Relaxed structures: F-43m ZnTe(110) on F-43m NbRuSb(110)

1 cell of ZnTe(110) on 1 of NbRuSb(110), with [1-10] along [1-10]; the film is strained by +1.1% and +1.1% in the plane and −0.6% along its normal. The learned potential PET-MAD placed the film on the substrate, for up to three pairs of terminations. DFT then relaxed up to 6 Å on each side of the interface, with the rest of the substrate held and the rest of the film rigid, and the same atoms of each slab alone.

The interface (11 Nb, 11 Ru, 11 Sb, 9 Te and 9 Zn atoms), relaxed in r2SCAN+rVV10:
51
Lattice="4.3486 0 0 0 6.1499 0 0 0 56" pbc="T T F"
Sb 4.347 3.187 7.346
Nb 0 0.055 7.634
Ru 2.178 1.536 7.656
Nb 2.175 3.064 9.603
Ru 0 4.665 9.662
Sb 2.175 6.14 9.728
Sb 0 3.084 11.82
Nb 0 0.014 11.864
Ru 2.173 1.543 11.864
Sb 2.174 0 14.011
Nb 2.174 3.075 14.011
Ru 0 4.612 14.011
Nb 0 0 16.186
Ru 2.174 1.538 16.186
Sb 0 3.075 16.186
Sb 2.174 0 18.36
Nb 2.174 3.075 18.36
Ru 0 4.612 18.36
Nb 0 0 20.534
Ru 2.174 1.538 20.534
Sb 0 3.075 20.534
Sb 2.174 0 22.709
Nb 2.174 3.075 22.709
Ru 0 4.612 22.709
Nb 0 0.008 24.87
Ru 2.174 1.543 24.868
Sb 0 3.086 24.892
Sb 2.174 6.126 27.004
Nb 2.174 3.065 27.082
Ru 4.348 4.634 27.077
Ru 2.173 1.482 29.1
Sb 4.348 3.071 29.242
Nb 4.347 6.147 29.215
Te 2.172 0.109 31.402
Zn 4.346 4.542 31.43
Zn 2.171 1.641 33.541
Te 4.345 3.144 33.585
Te 2.17 0.092 35.687
Zn 4.344 4.735 35.703
Zn 2.17 1.644 37.825
Te 4.344 3.165 37.825
Te 2.169 0.09 39.964
Zn 4.344 4.719 39.964
Zn 2.17 1.644 42.102
Te 4.344 3.165 42.102
Zn 4.344 4.73 44.213
Te 2.169 0.105 44.251
Te 4.34 3.158 46.347
Zn 2.168 1.633 46.44
Zn 4.337 5.184 47.956
Te 2.164 0.241 48.673

The strained slab of F-43m ZnTe(110) alone (9 Te and 9 Zn atoms), relaxed in r2SCAN+rVV10:
18
Lattice="4.3486 0 0 0 6.1499 0 0 0 30.72" pbc="T T F"
Te 2.164 0.264 6.65
Zn 4.337 5.21 7.368
Zn 2.166 1.657 8.883
Te 4.338 3.183 8.976
Te 2.169 0.131 11.072
Zn 4.345 4.756 11.11
Zn 2.168 1.669 13.222
Te 4.342 3.191 13.222
Te 2.168 0.116 15.361
Zn 4.343 4.744 15.361
Zn 2.168 1.669 17.499
Te 4.342 3.191 17.499
Te 2.167 0.131 19.648
Zn 4.343 4.755 19.61
Te 4.339 3.184 21.744
Zn 2.166 1.658 21.837
Zn 4.335 5.21 23.354
Te 2.163 0.266 24.07
